Relaxed point defects in In7GaP8 (F-43m)

Each is one defect in a periodic cell, named by the atoms that it adds and removes. Nearby atoms may have rearranged, and its site needn't be the most stable one. Unless it was free, the lattice is the bulk crystal's, which may come from another functional.

One P vacancy (Ga4In28P31, charge -3), relaxed in r2SCAN+rVV10:
63
Lattice="0 11.6611 0 -11.6611 0 0 0 0 11.6611" pbc="T T T"
In -2.934 2.89 0.036
Ga -0.019 5.804 0.043
In -5.81 5.854 0.003
In -8.774 8.733 0.037
Ga -5.863 11.648 0.041
P -1.386 1.319 1.294
P -1.446 7.278 1.305
P -4.386 10.221 1.303
P -10.346 10.279 1.296
P -7.266 1.39 1.431
P -10.275 4.397 1.429
P -4.366 4.398 1.504
P -7.266 7.3 1.503
In -0.017 8.762 2.827
In -2.901 11.648 2.828
In -0.041 2.826 2.873
In -5.837 2.91 2.921
In -8.758 5.83 2.92
In -2.87 5.905 2.91
In -5.759 8.796 2.908
In -8.838 11.624 2.875
P -4.346 1.446 4.346
P -10.221 7.319 4.349
P -7.232 4.437 4.443
P -1.439 4.387 4.374
P -7.278 10.224 4.373
P -1.405 10.257 4.427
P -10.314 1.35 4.461
P -4.408 7.258 4.487
In -8.771 2.896 5.798
In -2.876 2.892 5.831
Ga -5.824 5.841 5.837
In -8.773 8.789 5.832
In -0.017 5.913 5.872
In -2.886 8.784 5.925
In -5.752 11.648 5.869
Ga -0.04 11.627 5.906
P -4.421 4.431 7.211
P -7.236 7.241 7.21
P -1.469 1.343 7.294
P -7.281 1.455 7.262
P -10.212 4.383 7.265
P -10.321 10.198 7.293
P -1.384 7.404 7.442
P -4.266 10.284 7.443
In -8.771 0.001 8.718
In -5.838 2.93 8.738
In -0.006 2.892 8.721
In -8.736 5.825 8.74
In -2.916 5.852 8.747
In -5.817 8.748 8.745
In -0.066 8.943 9.233
In -2.721 11.594 9.235
P -10.209 1.456 10.198
P -7.283 4.379 10.22
P -4.375 7.292 10.214
P -4.542 1.442 10.323
P -1.411 4.412 10.269
P -10.222 7.123 10.324
P -7.255 10.254 10.267
In -0.302 11.353 10.942
In -2.659 9.005 11.209
In -8.759 2.905 11.652

One P vacancy (Ga4In28P31, charge +1), relaxed in r2SCAN+rVV10:
63
Lattice="0 11.6611 0 -11.6611 0 0 0 0 11.6611" pbc="T T T"
In -8.784 2.882 0.008
In -2.907 2.919 0.014
In -5.861 5.805 0.004
In -8.748 8.758 0.014
In -3.122 8.544 0.221
P -1.42 1.371 1.345
P -10.294 10.246 1.345
P -7.22 1.399 1.391
P -10.268 4.445 1.39
P -1.358 7.221 1.419
P -4.445 10.307 1.419
P -4.37 4.38 1.462
P -7.286 7.296 1.462
In -8.79 0.017 2.861
In -2.869 0.033 2.915
In -11.649 2.875 2.861
In -5.833 2.921 2.918
In -8.743 5.83 2.918
In -2.919 5.822 2.946
In -5.841 8.744 2.947
In -11.631 8.796 2.915
P -10.27 1.395 4.43
P -4.362 1.46 4.368
P -7.221 4.444 4.434
P -1.436 4.357 4.377
P -10.204 7.303 4.367
P -7.309 10.227 4.376
P -1.39 10.275 4.44
P -4.43 7.233 4.455
Ga -11.657 0.006 5.83
In -5.795 0.006 5.847
In -8.739 2.924 5.811
In -2.919 2.912 5.847
Ga -5.831 5.832 5.835
In -11.656 5.87 5.848
In -8.754 8.745 5.847
In -2.907 8.757 5.83
P -1.366 1.397 7.243
P -4.424 4.45 7.231
P -7.213 7.242 7.23
P -10.27 10.297 7.243
P -7.273 1.468 7.279
P -10.193 4.393 7.278
P -1.44 7.369 7.354
P -4.294 10.226 7.355
In -8.737 0.036 8.744
In -11.628 2.932 8.743
In -5.798 2.909 8.736
In -2.882 5.825 8.736
In -8.754 5.87 8.734
In -5.84 8.786 8.737
In -0.032 8.903 8.851
In -2.762 11.637 8.85
P -10.259 1.408 10.211
P -7.316 4.35 10.196
P -4.395 7.271 10.17
P -4.399 1.368 10.283
P -1.394 4.432 10.264
P -10.298 7.267 10.282
P -7.235 10.272 10.265
In -0.236 11.429 11.315
Ga -5.849 0.002 11.643
Ga -0.002 5.818 11.642

One P vacancy (Ga4In28P31, charge -1), relaxed in r2SCAN+rVV10:
63
Lattice="0 11.6611 0 -11.6611 0 0 0 0 11.6611" pbc="T T T"
In -2.611 9.057 0.113
P -7.215 1.399 1.347
P -10.266 4.451 1.348
P -1.484 1.417 1.443
P -4.376 4.36 1.418
P -1.376 7.2 1.448
P -7.306 7.287 1.42
P -10.248 10.179 1.44
P -4.466 10.29 1.45
In -8.751 0.013 2.854
In -11.65 2.913 2.856
In -5.848 2.928 2.889
In -8.738 5.816 2.892
In -2.923 5.815 2.901
In -5.851 8.741 2.902
In -2.965 0.041 2.96
In -11.624 8.7 2.958
P -10.241 1.422 4.391
P -4.416 1.503 4.421
P -7.228 4.436 4.437
P -1.45 4.369 4.368
P -10.164 7.249 4.421
P -4.472 7.193 4.415
P -7.298 10.215 4.369
P -1.397 10.267 4.416
Ga -11.637 0.028 5.775
In -8.741 2.924 5.837
In -2.94 8.723 5.774
In -5.847 0.013 5.87
In -2.916 2.951 5.858
In -11.653 5.818 5.871
Ga -5.84 5.825 5.855
In -8.717 8.749 5.858
P -1.36 1.416 7.172
P -10.248 10.306 7.172
P -7.317 1.46 7.339
P -10.203 4.349 7.34
P -4.427 4.468 7.272
P -7.198 7.239 7.27
P -1.457 7.337 7.284
P -4.329 10.206 7.283
In -0.285 9.143 8.711
In -2.525 11.38 8.709
In -8.818 0.018 8.799
In -11.647 2.848 8.797
In -5.767 2.867 8.77
In -8.797 5.899 8.771
In -2.901 5.898 8.778
In -5.767 8.762 8.778
P -4.278 1.234 10.189
P -7.292 4.374 10.211
P -10.431 7.387 10.189
P -10.426 1.241 10.344
P -1.397 4.437 10.259
P -4.193 7.471 10.3
P -7.227 10.268 10.259
In -8.826 2.84 11.617
In -2.916 2.878 11.622
In -5.76 5.905 11.618
Ga -0.017 5.877 11.64
In -8.785 8.746 11.622
In -0.482 11.183 11.647
Ga -5.788 11.647 11.641

One P vacancy (Ga4In28P31, charge -2, atomic moments summing to 0.5 μB), relaxed in r2SCAN+rVV10:
63
Lattice="0 11.6611 0 -11.6611 0 0 0 0 11.6611" pbc="T T T"
Ga -0.024 5.885 0
Ga -5.78 11.641 0
P -7.207 1.405 1.362
P -4.377 4.362 1.414
P -10.26 4.457 1.362
P -7.302 7.288 1.417
P -1.404 7.254 1.399
P -4.412 10.264 1.401
P -1.45 1.431 1.467
P -10.228 10.212 1.471
In -8.737 0.021 2.885
In -2.949 0.028 2.938
In -11.646 2.927 2.884
In -5.831 2.926 2.898
In -8.74 5.834 2.898
In -2.907 5.836 2.871
In -11.637 8.714 2.938
In -5.829 8.759 2.874
P -10.248 1.418 4.422
P -4.401 1.487 4.415
P -7.235 4.43 4.435
P -1.457 4.38 4.371
P -4.474 7.19 4.4
P -10.179 7.263 4.416
P -7.286 10.208 4.372
P -1.399 10.265 4.429
Ga -11.647 0.019 5.815
Ga -5.844 5.82 5.844
In -2.951 8.714 5.781
In -5.841 0.004 5.867
In -8.742 2.925 5.855
In -2.898 2.931 5.862
In -0.002 5.826 5.868
In -8.734 8.766 5.861
P -1.39 1.381 7.222
P -10.282 10.276 7.22
P -7.311 1.448 7.339
P -10.219 4.354 7.339
P -4.434 4.445 7.254
P -7.221 7.229 7.253
P -1.474 7.313 7.287
P -4.358 10.188 7.283
In -8.817 0.008 8.799
In -11.656 2.847 8.8
In -5.756 2.848 8.774
In -8.819 5.91 8.774
In -2.93 5.88 8.778
In -5.787 8.733 8.778
In -0.385 9.146 8.771
In -2.529 11.276 8.768
P -4.268 1.219 10.206
P -7.293 4.373 10.185
P -10.447 7.397 10.206
P -10.355 1.308 10.34
P -1.4 4.438 10.267
P -4.245 7.42 10.295
P -7.228 10.264 10.268
In -2.555 9.115 11.545
In -8.789 2.876 11.613
In -2.9 2.866 11.642
In -5.784 5.881 11.597
In -8.798 8.762 11.643
In -0.372 11.284 11.581

One Ga vacancy (Ga3In28P32, charge -3), loosely relaxed in r2SCAN+rVV10:
63
Lattice="0 11.6611 0 -11.6611 0 0 0 0 11.6611" pbc="T T T"
Ga -0.009 5.831 0.008
In -2.933 8.727 0.003
Ga -5.828 11.65 0.008
P -7.224 1.388 1.378
P -10.27 4.434 1.377
P -1.411 7.21 1.408
P -4.45 10.249 1.409
P -1.462 1.451 1.461
P -4.373 4.369 1.472
P -7.289 7.285 1.472
P -10.208 10.196 1.462
In -8.734 0.004 2.92
In -11.654 2.925 2.92
In -5.91 2.955 2.943
In -8.704 5.748 2.943
In -0.005 8.726 2.931
In -2.931 11.654 2.93
In -2.99 5.908 2.99
In -5.751 8.668 2.989
P -10.279 1.38 4.441
P -4.375 1.483 4.373
P -1.472 4.368 4.371
P -10.175 7.284 4.374
P -7.29 10.186 4.371
P -1.41 10.249 4.448
P -7.156 4.503 4.461
P -4.568 7.091 4.568
In -8.687 2.973 5.719
In -2.989 8.669 5.75
In -5.827 0.002 5.826
In -11.657 5.831 5.825
Ga -0.01 11.651 5.828
In -2.945 2.954 5.909
In -8.704 8.714 5.909
P -1.379 1.389 7.224
P -4.462 4.503 7.153
P -7.154 7.196 7.153
P -10.271 10.281 7.223
P -7.273 1.499 7.272
P -10.16 4.386 7.273
P -1.471 7.286 7.289
P -4.372 10.186 7.288
In -8.718 0.02 8.717
In -2.921 0.004 8.733
In -11.639 2.941 8.717
In -5.72 2.973 8.684
In -2.944 5.748 8.702
In -8.686 5.94 8.684
In -11.654 8.738 8.732
In -5.91 8.714 8.702
P -10.196 1.463 10.194
P -7.273 4.385 10.158
P -4.375 7.283 10.173
P -1.462 10.196 10.207
P -4.442 1.381 10.278
P -1.378 4.435 10.27
P -10.279 7.217 10.278
P -7.224 10.28 10.27
In -8.718 2.941 11.637
In -11.655 0.002 11.654
In -2.921 2.926 11.654
In -5.826 5.831 11.656
In -8.733 8.737 11.655

One Ga vacancy (Ga3In28P32, charge -2, atomic moments summing to 0.5 μB), loosely relaxed in r2SCAN+rVV10:
63
Lattice="0 11.6611 0 -11.6611 0 0 0 0 11.6611" pbc="T T T"
Ga -0.006 5.844 0.013
Ga -5.815 11.653 0.011
P -7.223 1.398 1.39
P -10.261 4.434 1.39
P -1.409 7.217 1.406
P -4.443 10.251 1.406
P -1.457 1.454 1.459
P -4.35 4.39 1.457
P -7.269 7.308 1.457
P -10.205 10.201 1.46
In -8.729 0 2.923
In -11.659 2.929 2.923
In -5.817 2.931 2.92
In -8.727 5.842 2.92
In -0.011 8.741 2.923
In -2.917 11.647 2.923
In -2.979 5.923 2.993
In -5.736 8.68 2.992
P -10.281 1.377 4.433
P -4.354 1.464 4.385
P -7.241 4.416 4.392
P -1.477 4.37 4.367
P -10.193 7.306 4.386
P -7.288 10.182 4.368
P -1.406 10.252 4.449
P -4.582 7.077 4.566
In -2.991 8.668 5.743
In -8.728 2.931 5.792
In -0.002 5.827 5.822
In -5.831 11.656 5.823
Ga -0.01 11.651 5.836
In -2.925 2.945 5.911
In -8.712 8.734 5.913
P -1.375 1.385 7.234
P -4.465 4.473 7.152
P -7.184 7.192 7.153
P -10.275 10.285 7.232
P -7.267 1.48 7.288
P -10.178 4.393 7.289
P -1.473 7.287 7.28
P -4.372 10.184 7.28
In -8.726 0.016 8.73
In -2.919 0 8.733
In -11.643 2.934 8.73
In -5.726 2.959 8.697
In -2.943 5.766 8.693
In -8.698 5.934 8.698
In -11.658 8.741 8.733
In -5.894 8.716 8.694
P -10.193 1.466 10.207
P -7.273 4.384 10.156
P -4.379 7.279 10.166
P -1.465 10.193 10.207
P -4.436 1.378 10.28
P -1.379 4.44 10.266
P -10.282 7.222 10.28
P -7.221 10.28 10.267
In -8.711 2.947 11.64
In -2.911 2.924 11.648
In -5.829 5.829 11.647
In -8.735 8.746 11.649
In -11.656 0.002 11.654
In -2.933 8.727 11.659

One In vacancy (Ga4In27P32, charge -3), loosely relaxed in r2SCAN+rVV10:
63
Lattice="0 11.6611 0 -11.6611 0 0 0 0 11.6611" pbc="T T T"
Ga -0.001 5.831 0.004
Ga -5.829 11.659 0.002
In -2.83 2.843 0.078
In -8.818 8.828 0.078
P -1.249 1.306 1.253
P -10.353 10.411 1.252
P -7.242 1.391 1.393
P -10.267 4.418 1.392
P -1.377 7.269 1.38
P -4.391 10.283 1.38
P -4.36 4.372 1.453
P -7.286 7.3 1.451
In -2.806 0.111 2.809
In -0.073 2.843 2.834
In -11.548 8.854 2.808
In -8.818 11.587 2.835
In -5.832 2.905 2.9
In -8.754 5.83 2.898
In -2.884 5.858 2.889
In -5.801 8.776 2.889
P -10.274 1.387 4.418
P -4.361 1.446 4.363
P -7.231 4.431 4.439
P -1.446 4.371 4.365
P -4.43 7.228 4.434
P -10.213 7.3 4.364
P -7.287 10.215 4.363
P -1.377 10.281 4.394
In -5.835 0.012 5.84
In -8.764 2.895 5.833
In -2.894 2.903 5.834
In -11.647 5.824 5.84
Ga -5.83 5.83 5.836
In -8.755 8.766 5.833
In -2.885 8.774 5.806
Ga 0 11.658 5.831
P -1.387 1.391 7.246
P -4.433 4.428 7.235
P -7.233 7.226 7.235
P -10.268 10.271 7.246
P -7.323 1.433 7.328
P -10.226 4.336 7.327
P -1.446 7.299 7.291
P -4.36 10.212 7.292
In -5.827 2.895 8.768
In -8.764 5.83 8.769
In -2.895 5.83 8.759
In -5.831 8.764 8.758
In -0.073 8.829 8.821
In -2.831 11.587 8.82
In -8.87 0.081 8.874
In -11.578 2.79 8.874
P -7.322 4.335 10.229
P -4.361 7.299 10.219
P -4.412 1.386 10.278
P -1.389 4.418 10.271
P -10.274 7.246 10.277
P -7.243 10.269 10.271
P -1.249 10.411 10.357
P -10.477 1.182 10.483
In -8.869 2.79 11.583
In -2.806 8.854 11.552
In -5.836 5.822 11.653

One In vacancy (Ga4In27P32, charge -2, atomic moments summing to 0.5 μB), loosely relaxed in r2SCAN+rVV10:
63
Lattice="0 11.6611 0 -11.6611 0 0 0 0 11.6611" pbc="T T T"
Ga -0.012 5.83 -0.001
In -2.844 2.863 0.08
In -8.797 8.815 0.083
P -1.289 1.291 1.236
P -10.368 10.373 1.235
P -7.245 1.383 1.377
P -10.275 4.415 1.375
P -1.378 7.251 1.402
P -4.411 10.282 1.403
P -4.367 4.375 1.464
P -7.284 7.29 1.464
In -2.824 0.102 2.821
In -0.055 2.833 2.815
In -11.554 8.838 2.821
In -8.826 11.601 2.816
In -5.843 2.904 2.899
In -8.755 5.816 2.899
In -2.893 5.85 2.907
In -5.809 8.764 2.909
P -10.286 1.373 4.408
P -4.366 1.45 4.364
P -7.228 4.431 4.441
P -1.438 4.361 4.357
P -10.209 7.294 4.364
P -7.296 10.221 4.359
P -1.381 10.279 4.39
P -4.419 7.238 4.452
In -5.832 0.018 5.845
In -8.765 2.895 5.816
In -2.901 2.914 5.828
In -11.64 5.827 5.844
Ga -5.825 5.836 5.835
In -8.746 8.759 5.829
In -2.874 8.784 5.819
Ga -0.009 11.651 5.826
P -1.372 1.414 7.231
P -4.426 4.441 7.234
P -7.22 7.234 7.236
P -10.247 10.288 7.233
P -7.324 1.443 7.318
P -10.216 4.337 7.319
P -1.435 7.318 7.316
P -4.342 10.222 7.315
In -2.847 0.031 8.807
In -5.832 2.911 8.753
In -8.749 5.828 8.755
In -2.888 5.83 8.765
In -11.629 8.814 8.81
In -5.829 8.771 8.766
In -8.854 0.093 8.872
In -11.566 2.805 8.872
P -7.322 4.338 10.224
P -4.354 7.305 10.218
P -4.431 1.409 10.285
P -1.389 4.415 10.268
P -10.252 7.228 10.287
P -7.245 10.271 10.269
P -1.311 10.352 10.322
P -10.49 1.17 10.467
In -8.869 2.789 11.573
In -2.843 8.818 11.637
In -5.836 5.822 11.659
Ga -5.829 11.649 11.659

One interstitial P atom (Ga4In28P33, charge +1), loosely relaxed in r2SCAN+rVV10:
65
Lattice="0 11.6611 0 -11.6611 0 0 0 0 11.6611" pbc="T T T"
Ga -5.859 0.008 0.005
In -2.857 8.748 0.017
P -10.389 4.341 1.278
P -4.337 4.319 1.336
P -4.402 10.306 1.325
P -7.265 1.331 1.383
P -1.462 1.402 1.441
P -1.386 7.209 1.413
P -7.316 7.289 1.394
P -10.235 10.173 1.465
In -5.714 2.771 2.732
In -8.913 5.79 2.665
In -2.884 5.729 2.815
In -5.812 8.816 2.766
In -0.015 2.852 2.905
In -8.765 11.607 2.928
In -2.898 11.618 2.916
In -11.652 8.709 2.95
P -7.303 4.288 3.991
P -4.503 7.134 4.223
P -10.166 7.215 4.35
P -10.275 1.362 4.429
P -4.369 1.423 4.365
P -1.459 4.343 4.355
P -7.258 10.154 4.354
P -1.451 10.179 4.446
P -6.55 6.247 4.636
In -8.703 2.934 5.75
In -2.923 2.903 5.797
In -0.001 5.812 5.799
In -8.626 8.608 5.807
In -5.846 11.643 5.812
Ga -0.019 11.602 5.826
In -3.007 8.655 5.852
Ga -5.875 5.899 6.753
P -10.232 10.195 7.138
P -1.398 1.386 7.192
P -7.281 1.472 7.249
P -10.156 4.381 7.24
P -1.472 7.245 7.264
P -4.404 10.181 7.286
P -4.347 4.34 7.428
P -7.326 7.42 7.703
In -11.618 2.891 8.674
In -11.652 8.747 8.683
In -8.768 11.637 8.657
In -2.895 11.644 8.705
In -5.86 2.827 8.832
In -2.842 5.835 8.834
In -8.865 5.78 8.896
In -5.753 8.907 8.986
P -10.216 1.403 10.147
P -7.314 4.325 10.241
P -1.357 4.374 10.227
P -1.448 10.182 10.161
P -4.434 1.318 10.261
P -10.376 7.22 10.302
P -4.33 7.282 10.259
P -7.288 10.351 10.317
In -8.779 2.836 11.64
In -2.871 2.843 11.581
In -5.849 5.823 11.64
Ga -0.083 5.797 11.644
In -8.791 8.744 11.619
In -11.658 11.628 11.634

One interstitial P atom (Ga4In28P33, charge +3), relaxed in r2SCAN+rVV10:
65
Lattice="0 11.6611 0 -11.6611 0 0 0 0 11.6611" pbc="T T T"
P -7.265 1.366 1.363
P -10.23 4.463 1.363
P -1.367 7.256 1.365
P -4.463 10.226 1.36
P -4.302 4.281 1.548
P -7.283 7.285 1.457
P -10.2 10.202 1.463
P -1.555 1.531 1.556
In -11.453 2.918 2.916
In -6.045 2.925 2.902
P -2.91 2.897 2.92
In -8.744 5.85 2.91
In -2.916 6.027 2.914
In -11.64 8.74 2.911
In -5.832 8.737 2.91
In -2.907 11.434 2.908
In -8.746 11.653 2.914
P -4.273 1.554 4.272
P -1.55 4.279 4.301
P -7.277 10.203 4.349
P -10.206 7.281 4.368
P -10.237 1.36 4.467
P -7.263 4.464 4.462
P -4.467 7.25 4.469
P -1.361 10.224 4.464
In -8.747 2.915 5.835
Ga -5.841 5.835 5.839
In -2.911 8.738 5.835
In -8.742 8.75 5.842
Ga -11.656 11.65 5.84
In -11.628 5.854 5.865
In -5.865 11.618 5.868
In -2.906 2.924 6.049
P -7.222 7.231 7.222
P -10.262 10.268 7.223
P -1.363 1.366 7.264
P -7.278 1.478 7.282
P -10.199 4.367 7.288
P -4.463 4.466 7.263
P -1.458 7.284 7.285
P -4.348 10.205 7.283
In -11.641 2.918 8.747
In -5.834 2.917 8.75
In -2.91 5.849 8.747
In -8.743 5.859 8.743
In -11.633 8.744 8.742
In -5.843 8.75 8.741
In -8.74 11.648 8.74
In -2.911 11.654 8.75
P -4.467 1.359 10.238
P -10.208 1.461 10.207
P -7.285 4.373 10.2
P -1.364 4.463 10.234
P -4.368 7.282 10.204
P -1.46 10.202 10.203
P -10.269 7.22 10.272
P -7.225 10.268 10.261
In -2.919 2.918 11.458
In -8.744 2.919 11.636
In -5.859 5.855 11.632
In -8.742 8.745 11.634
In -2.912 8.741 11.639
In -11.628 11.62 11.631
Ga -11.655 5.835 11.656
Ga -5.842 11.651 11.655

One interstitial P atom (Ga4In28P33, charge -1), loosely relaxed in r2SCAN+rVV10:
65
Lattice="0 11.6611 0 -11.6611 0 0 0 0 11.6611" pbc="T T T"
In -8.73 2.935 0.02
In -2.94 2.908 0.005
In -2.898 8.765 0.004
P -7.203 1.318 1.304
P -10.343 4.453 1.317
P -1.396 7.229 1.383
P -7.254 7.344 1.441
P -4.415 10.283 1.367
P -1.466 1.465 1.469
P -4.376 4.413 1.46
P -10.207 10.218 1.451
In -5.806 2.861 2.819
In -8.874 5.974 2.765
In -8.761 0.056 2.906
In -11.633 2.923 2.927
In -2.921 5.869 2.937
In -5.808 8.814 2.909
In -0.002 8.755 2.9
In -2.895 11.632 2.926
P -7.993 3.885 3.681
P -4.351 1.439 4.344
P -1.461 4.388 4.369
P -10.204 7.34 4.391
P -4.394 7.331 4.435
P -7.291 10.249 4.357
P -1.406 10.223 4.427
P -10.369 1.302 4.469
P -6.394 4.037 5.277
In -5.829 0.035 5.825
In -2.962 2.963 5.83
In -0.004 5.852 5.814
In -8.742 8.822 5.84
Ga -0.068 11.608 5.826
In -8.837 2.836 5.868
In -2.898 8.784 5.862
Ga -5.69 6.042 5.958
P -1.411 1.406 7.199
P -10.294 10.279 7.239
P -7.322 1.406 7.326
P -10.201 4.407 7.279
P -4.328 4.498 7.333
P -7.227 7.326 7.254
P -1.445 7.304 7.302
P -4.366 10.246 7.295
In -11.652 2.906 8.716
In -5.826 2.945 8.692
In -8.718 5.859 8.729
In -2.909 0.048 8.755
In -2.837 5.839 8.821
In -11.644 8.753 8.757
In -5.811 8.783 8.752
In -8.75 11.624 8.776
P -10.194 1.469 10.203
P -7.282 4.388 10.193
P -4.352 7.314 10.207
P -1.451 10.227 10.2
P -4.462 1.4 10.262
P -1.387 4.397 10.272
P -10.274 7.216 10.268
P -7.228 10.227 10.259
Ga -0.047 5.814 11.622
In -5.826 5.854 11.638
In -8.761 8.753 11.65
Ga -5.844 11.607 11.608
In -0.001 0.029 11.66

One interstitial P atom (Ga4In28P33, charge -3), loosely relaxed in r2SCAN+rVV10:
65
Lattice="0 11.6611 0 -11.6611 0 0 0 0 11.6611" pbc="T T T"
Ga -0.092 5.745 0.066
Ga -5.725 0.11 0.18
P -7.25 1.429 1.446
P -10.276 4.406 1.406
P -1.427 7.22 1.406
P -7.321 7.298 1.415
P -10.196 10.175 1.412
P -1.479 1.452 1.456
P -4.383 4.355 1.452
P -4.408 10.246 1.45
In -5.853 2.899 2.911
In 0.001 2.916 2.892
In -8.753 5.844 2.913
In -2.917 5.834 2.885
In -11.648 8.741 2.911
In -5.86 8.718 2.926
In -8.774 11.636 2.922
In -2.93 11.637 2.914
P -10.317 1.413 4.398
P -4.387 1.442 4.366
P -7.251 4.359 4.385
P -1.481 4.355 4.352
P -4.416 7.175 4.394
P -10.194 7.3 4.413
P -7.335 10.16 4.407
P -1.468 10.241 4.389
Ga -0.197 0.098 5.71
Ga -5.726 5.628 5.701
In -8.773 2.882 5.842
In -2.931 2.9 5.83
In -0.02 5.814 5.815
In -2.951 8.719 5.84
In -5.852 11.644 5.827
In -8.757 8.735 6.023
P -6.994 6.982 6.971
P -10.51 10.487 6.988
P -1.468 1.426 7.226
P -4.406 4.361 7.227
P -7.335 1.397 7.317
P -10.194 4.399 7.295
P -1.438 7.298 7.297
P -4.435 10.161 7.313
In -11.647 2.9 8.729
In -2.932 5.842 8.73
In -8.714 6.023 8.685
In -6.043 8.733 8.739
In -11.488 8.776 8.698
P -8.661 8.816 8.651
In -8.753 11.443 8.748
In -2.95 11.638 8.749
In -5.86 2.885 8.751
P -10.194 1.399 10.172
P -7.322 4.399 10.167
P -4.432 7.298 10.17
P -1.444 10.175 10.173
P -4.417 1.417 10.296
P -1.426 4.404 10.254
P -10.429 7.069 10.404
P -6.995 10.491 10.496
In -8.716 8.777 11.46
In -8.755 2.903 11.625
In -2.913 2.92 11.642
In -2.938 8.741 11.63
In -5.845 5.816 11.651
In -0.02 11.653 11.653

One interstitial P atom (Ga4In28P33, charge +2, atomic moments summing to 0.5 μB), loosely relaxed in r2SCAN+rVV10:
65
Lattice="0 11.6611 0 -11.6611 0 0 0 0 11.6611" pbc="T T T"
Ga -0.013 5.812 0.014
Ga -5.863 11.625 0.024
P -7.241 1.378 1.394
P -10.222 4.455 1.373
P -1.371 7.266 1.371
P -4.449 10.248 1.395
P -1.511 1.506 1.512
P -4.32 4.316 1.512
P -7.274 7.285 1.463
P -10.203 10.214 1.459
P -2.593 3.24 2.593
In -11.398 2.886 2.939
In -8.723 5.837 2.921
In -2.939 6.092 2.939
In -11.651 8.768 2.92
In -5.846 8.763 2.927
In -8.726 11.641 2.925
In -5.907 2.87 2.957
In -2.957 11.583 2.958
P -1.51 4.316 4.32
P -4.401 1.427 4.402
P -7.241 4.432 4.449
P -10.2 7.29 4.351
P -7.305 10.184 4.392
P -10.226 1.325 4.503
P -4.501 7.261 4.503
P -1.395 10.247 4.45
In -8.725 2.901 5.848
In -11.616 5.873 5.85
In -2.925 8.763 5.85
In -2.956 2.87 5.906
Ga -5.863 5.803 5.863
In -8.756 8.732 5.852
In -5.856 11.632 5.857
Ga -0.023 11.625 5.863
P -1.394 1.378 7.241
P -4.449 4.432 7.24
P -7.24 7.213 7.241
P -10.275 10.247 7.24
P -7.304 1.436 7.306
P -10.203 4.367 7.275
P -1.46 7.284 7.276
P -4.391 10.184 7.307
In -11.65 2.907 8.722
In -5.846 2.9 8.726
In -2.921 5.837 8.722
In -2.924 11.641 8.727
In -8.757 5.837 8.758
In -11.65 8.73 8.758
In -5.853 8.732 8.756
In -8.756 11.636 8.755
P -4.501 1.325 10.229
P -10.199 1.476 10.199
P -7.273 4.367 10.204
P -1.372 4.456 10.222
P -4.352 7.289 10.2
P -1.458 10.213 10.204
P -10.286 7.201 10.288
P -7.241 10.249 10.275
In -2.936 2.886 11.399
In -8.721 2.907 11.65
In -5.849 5.873 11.617
In -11.616 11.641 11.617
In -8.756 8.731 11.652
In -2.92 8.767 11.65

One interstitial P atom (Ga4In28P33, charge -2, atomic moments summing to 0.5 μB), loosely relaxed in r2SCAN+rVV10:
65
Lattice="0 11.6611 0 -11.6611 0 0 0 0 11.6611" pbc="T T T"
In -5.844 5.81 0.001
Ga -0.099 5.792 0.06
Ga -5.818 0.134 0.184
P -1.466 1.446 1.447
P -10.3 4.423 1.398
P -1.441 7.243 1.418
P -7.313 7.287 1.427
P -10.195 10.172 1.414
P -4.436 10.274 1.427
P -7.291 1.455 1.475
P -4.381 4.353 1.457
In -5.85 2.905 2.918
In -0.003 2.911 2.899
In -8.766 5.838 2.901
In -2.92 5.83 2.895
In -5.848 8.729 2.909
In -11.657 8.753 2.917
In -8.798 11.638 2.934
In -2.922 11.642 2.904
P -10.337 1.396 4.427
P -4.38 1.444 4.36
P -7.263 4.37 4.385
P -1.481 4.354 4.357
P -4.427 7.188 4.398
P -10.207 7.29 4.4
P -7.316 10.176 4.387
P -1.453 10.257 4.409
Ga -5.742 5.641 5.683
Ga -0.193 0.093 5.79
In -8.782 2.884 5.83
In -2.939 2.906 5.831
In -0.021 5.81 5.818
In -2.942 8.723 5.829
In -5.844 11.652 5.817
In -8.734 8.725 5.935
P -7.022 6.99 7.001
P -10.461 10.43 7.042
P -4.424 4.383 7.221
P -7.314 1.423 7.292
P -1.487 1.44 7.255
P -10.209 4.382 7.294
P -1.452 7.287 7.287
P -4.412 10.179 7.295
P -8.502 8.731 8.557
In -2.931 5.833 8.731
In -8.711 5.936 8.694
In -11.529 8.748 8.697
In -5.934 8.73 8.734
In -8.714 11.482 8.71
In -11.658 2.905 8.751
In -5.85 2.892 8.751
In -2.961 11.646 8.773
P -10.183 1.395 10.161
P -7.314 4.381 10.186
P -4.415 7.282 10.19
P -1.449 10.175 10.173
P -4.449 1.407 10.312
P -1.428 4.416 10.265
P -10.397 7.097 10.369
P -7.043 10.457 10.459
In -8.707 8.752 11.498
In -8.783 2.912 11.633
In -2.917 2.911 11.646
In -2.945 8.76 11.639
In -0.009 11.649 11.643
